Relaxed surfaces of TeSMg2 (Pna21)

Miller indices refer to the conventional cell with roughly a = 7.2 Å, b = 8.7 Å, c = 6.8 Å. A slab's termination, or an adsorbate's site, needn't be the most stable one. Unless it was free, the lattice is the bulk crystal's, which may come from another functional.

A (100) slab (16 Mg, 8 S and 8 Te atoms), relaxed in r2SCAN+rVV10:
32
Lattice="6.9189 0 0 0 8.5493 0 0 0 27.0022" pbc="T T F"
Te 3.286 7.481 6.897
S 3.4 3.184 7.387
Mg 5.793 7.291 7.743
Mg 5.617 3.376 8.061
Mg 2.505 5.221 8.283
Te 0.032 1.051 8.62
Mg 2.871 1.146 8.554
S 0.012 5.335 8.594
Te 3.524 5.377 10.915
S 3.504 1.083 11.01
Mg 6.319 5.514 10.995
Mg 5.943 0.9 11.22
Mg 2.514 7.675 12.083
Mg 2.876 3.065 12.335
S 0.066 7.493 12.275
Te 0.076 3.207 12.352
S 3.526 3.218 14.728
Mg 6.336 7.34 14.667
Te 3.536 7.481 14.651
Mg 5.973 3.4 14.919
Mg 2.484 5.174 15.782
Mg 2.86 1.24 16.007
S 0.045 5.358 15.992
Te 0.064 1.102 16.087
S 3.471 1.06 18.408
Te 3.492 5.326 18.382
Mg 6.331 5.421 18.448
Mg 5.965 0.946 18.719
Mg 2.158 7.65 18.942
Mg 2.334 3.017 19.259
S 6.86 7.459 19.615
Te 6.745 3.207 20.105

A (010) slab (16 Mg, 8 S and 8 Te atoms), relaxed in r2SCAN+rVV10:
32
Lattice="6.9189 0 0 0 7.4175 0 0 0 29.6108" pbc="T T F"
Te 3.413 3.239 7.037
S 6.889 0.508 7.32
Mg 2.275 0.871 7.632
Mg 5.916 2.599 7.885
Mg 6.288 6.606 9.24
S 0.002 4.217 9.434
Mg 2.488 4.141 9.493
Te 3.496 6.741 9.524
Mg 5.943 3.264 11.486
Te 0.016 0.668 11.567
S 3.478 3.166 11.554
Mg 2.804 0.798 11.789
Mg 2.809 4.494 13.524
S 3.479 6.858 13.726
Te 0.029 4.39 13.801
Mg 5.928 6.969 13.894
Mg 2.468 0.449 15.717
Te 3.488 3.027 15.81
S 0.02 0.559 15.884
Mg 6.269 2.924 16.087
Mg 6.264 6.62 17.822
Te 3.475 6.749 18.044
Mg 2.483 4.154 18.124
S 0.018 4.252 18.057
Te 0.037 0.677 20.087
Mg 5.947 3.277 20.117
S 3.461 3.2 20.177
Mg 2.829 0.811 20.371
Mg 2.457 4.819 21.726
Mg 5.734 6.546 21.979
S 3.429 6.909 22.291
Te 6.872 4.179 22.573

A (110) slab (16 Mg, 8 S and 8 Te atoms), relaxed in r2SCAN+rVV10 with the first 12 atoms held:
32
Lattice="6.9189 0 0 0 11.3185 0 0 0 24.5437" pbc="T T F"
Mg 5.887 3.081 10.428
S 3.438 2.876 10.468
Mg 2.428 9.338 11.117
S 6.898 9.27 11.315
Mg 6.231 6.913 11.587
Te 3.443 6.841 11.781
Te 6.903 2.072 12.807
Mg 2.771 2.274 12.763
Mg 6.231 10.713 13.201
Te 3.443 10.915 13.157
Te 6.903 6.146 14.183
Mg 2.771 6.073 14.376
Te 6.805 8.654 6.993
Te 3.347 5.781 7.313
Mg 2.49 8.35 7.662
Mg 5.924 6.304 7.975
Te 6.798 1.429 8.387
S 3.434 10.161 9.042
Mg 2.429 1.078 9.17
Mg 5.977 10.206 9.152
Mg 2.467 5.063 9.83
S 6.911 5.272 9.935
S 3.415 3.688 14.685
Mg 5.884 3.653 14.882
S 6.877 10.11 15.508
Mg 5.601 8.066 15.594
Mg 2.464 9.875 15.651
S 3.355 7.674 16.074
Mg 2.203 2.421 16.391
Mg 5.846 0.641 16.75
S 6.834 2.783 16.897
Te 3.318 0.292 17.647

A (210) slab (32 Mg, 16 S and 16 Te atoms), relaxed in r2SCAN+rVV10 with the first 24 atoms held:
64
Lattice="6.9189 0 0 0 18.6381 0 0 0 27.257" pbc="T T F"
Mg 6.231 13.784 11.285
Te 3.443 13.99 11.303
Te 6.903 16.456 11.714
Mg 2.771 16.662 11.732
Mg 6.231 2.802 12.006
Te 3.443 2.675 12.169
Mg 2.428 5.256 12.287
S 6.898 5.131 12.455
S 3.438 10.083 13.127
Mg 5.887 10.291 13.151
Mg 2.428 12.312 13.269
S 6.898 12.52 13.292
S 3.438 17.472 13.965
Mg 5.887 17.347 14.133
Te 6.903 1.29 14.251
Mg 2.771 1.163 14.413
Mg 6.231 5.941 14.687
Te 3.443 6.147 14.706
Te 6.903 8.613 15.116
Mg 2.771 8.819 15.135
Mg 6.231 13.597 15.409
Te 3.443 13.47 15.571
Mg 2.428 16.051 15.689
S 6.898 15.926 15.857
S 3.388 14.526 7.229
Te 6.822 17.165 7.195
Te 3.358 3.011 7.586
Mg 5.672 14.774 7.776
Mg 2.421 16.537 8.012
Te 6.829 5.837 8.092
Mg 5.946 3.295 8.344
Te 3.305 10.339 8.468
Mg 2.528 5.383 8.664
Mg 2.504 12.964 8.836
S 6.899 13.045 9.021
Mg 5.86 10.856 9.058
Mg 5.922 18.102 9.635
S 3.438 17.934 9.74
Mg 2.474 1.572 9.777
S 6.911 1.722 9.918
Mg 5.925 6.504 10.621
S 3.442 6.641 10.551
Te 0 9.117 10.872
Mg 2.834 9.057 10.897
S 3.446 2.263 16.485
Mg 5.93 2.373 16.64
S 6.894 4.652 16.672
Mg 2.457 4.515 16.774
S 3.427 9.529 17.415
Mg 5.898 9.438 17.584
Te 6.901 12.03 17.638
Mg 2.784 11.883 17.822
Mg 2.397 0.819 18.099
Te 3.456 16.935 18.14
Mg 6.322 16.943 18.122
Mg 5.896 5.971 18.461
Mg 2.225 7.805 18.669
Te 6.757 0.97 18.85
Te 3.353 5.395 19.238
S 6.852 7.994 19.237
Mg 5.59 13.628 19.446
Mg 2.129 14.939 19.548
S 3.374 12.96 19.894
S 6.828 15.536 20.023

A (320) slab (40 Mg, 20 S and 20 Te atoms), relaxed in r2SCAN+rVV10:
80
Lattice="6.9189 0 0 0 29.6292 0 0 0 23.3264" pbc="T T F"
Te 6.883 14.607 7.111
Te 3.397 25.969 7.065
S 6.897 6.908 7.191
Te 3.425 18.911 7.151
Te 6.894 21.795 7.327
S 3.444 4.341 7.351
S 6.904 28.852 7.351
S 3.471 12.011 7.493
Mg 2.273 28.373 7.595
Mg 5.689 4.945 7.725
Mg 2.211 6.321 7.658
Mg 5.894 26.757 7.706
Mg 5.994 19.322 7.919
Mg 5.775 12.27 7.975
Mg 2.48 14.093 8.007
Mg 2.57 21.36 8.004
Mg 6.319 8.226 9.129
Te 3.51 0.478 9.31
Te 0.045 3.073 9.309
Te 3.512 8.122 9.268
S 0.038 10.615 9.341
Mg 2.516 10.719 9.265
Mg 6.317 0.349 9.402
Mg 2.853 3.224 9.406
Mg 5.976 15.724 9.475
Mg 2.522 17.783 9.501
S 3.507 15.535 9.679
S 0.052 17.975 9.681
Mg 2.891 25.144 9.69
Te 0.07 25.288 9.744
S 3.52 22.744 9.774
Mg 6.004 22.683 9.792
S 3.509 4.365 11.534
Te 0.044 6.882 11.535
Mg 2.49 28.763 11.526
Mg 5.976 4.271 11.596
Mg 2.855 6.752 11.607
Mg 6.31 11.5 11.553
Te 0.045 14.225 11.629
S 0.04 29.055 11.634
Te 3.505 11.717 11.698
Mg 6.315 19.19 11.72
Mg 2.517 21.671 11.73
S 3.499 26.517 11.693
Mg 2.85 14.442 11.773
Te 3.503 19.061 11.791
S 0.049 21.578 11.792
Mg 5.949 26.809 11.8
Mg 2.545 3.26 13.535
Te 3.529 0.654 13.582
Mg 6.351 0.799 13.636
S 0.06 3.198 13.552
S 3.511 7.968 13.646
S 0.047 10.408 13.648
Mg 5.981 8.159 13.825
Mg 2.516 10.218 13.852
Mg 6.312 22.718 13.92
Mg 2.857 25.593 13.924
S 3.498 15.327 13.985
Te 3.505 22.869 14.017
Te 0.05 25.464 14.016
Mg 5.975 15.224 14.061
Te 0.052 17.82 14.058
Mg 2.86 17.717 14.197
Mg 6.03 4.582 15.323
Mg 5.94 11.849 15.319
Mg 2.535 6.62 15.407
Mg 2.316 13.672 15.351
Mg 2.23 20.998 15.601
Mg 2.435 28.815 15.62
Mg 5.67 19.621 15.669
Mg 5.732 27.199 15.731
S 0.011 13.932 15.833
Te 3.435 4.147 15.999
S 6.903 21.601 15.976
S 3.445 26.72 15.976
S 3.438 19.035 16.135
Te 6.885 7.031 16.176
Te 3.423 11.335 16.215
Te 6.857 29.602 16.261

A (120) slab (24 Mg, 12 S and 12 Te atoms), relaxed in r2SCAN+rVV10:
48
Lattice="6.9189 0 0 0 17.1221 0 0 0 23.409" pbc="T T F"
Te 6.852 8.604 7.048
Te 6.794 4.294 7.123
S 6.867 12.827 7.278
S 6.859 17.07 7.346
Mg 2.219 17.04 7.747
Mg 2.412 4.531 7.892
Mg 2.143 12.578 8
Mg 2.39 8.631 8.114
Mg 5.964 10.868 8.342
Mg 6.322 14.933 8.315
Mg 6.365 1.973 8.573
Te 3.531 2.126 8.604
Mg 6.018 6.483 8.626
Te 3.53 14.837 8.644
S 3.481 6.544 8.729
S 3.49 10.711 8.739
S 0.079 6.383 10.949
S 0.058 2.127 11.008
Mg 2.546 6.398 11.009
Te 0.094 10.734 10.99
Te 0.076 15.066 11.072
Mg 2.499 1.914 11.206
Mg 2.899 10.919 11.156
Mg 2.854 15.014 11.39
Mg 6.314 4.266 12.019
Mg 5.959 0.244 12.203
Te 3.535 4.214 12.337
Mg 6.358 8.361 12.253
S 3.517 0.031 12.401
Te 3.553 8.546 12.419
Mg 6.005 12.882 12.4
S 3.538 12.897 12.46
S 0.03 8.569 14.67
S 0.022 12.736 14.68
Te 0.072 0.032 14.805
Mg 2.906 0.185 14.836
Te 0.071 4.443 14.765
Mg 2.558 12.798 14.783
Mg 2.862 4.347 15.094
Mg 2.505 8.413 15.067
Mg 5.85 10.649 15.295
Mg 5.602 6.702 15.409
Mg 5.872 14.749 15.517
Mg 5.678 2.24 15.663
S 3.4 2.21 16.063
S 3.407 6.453 16.131
Te 3.335 14.986 16.286
Te 3.393 10.676 16.361
